Relaxed structures: bilayer BiOI

The layers stand free in vacuum.

One layer alone (2 Bi, 2 I and 2 O atoms), relaxed in r2SCAN+rVV10:
6
Lattice="3.987 0 0 0 3.987 0 0 0 30.24" pbc="T T F"
I 1.994 0 16.678
Bi 0 1.994 18.53
O 0 0 19.75
O 1.994 1.994 19.75
Bi 1.994 0 20.97
I 0 1.994 22.823
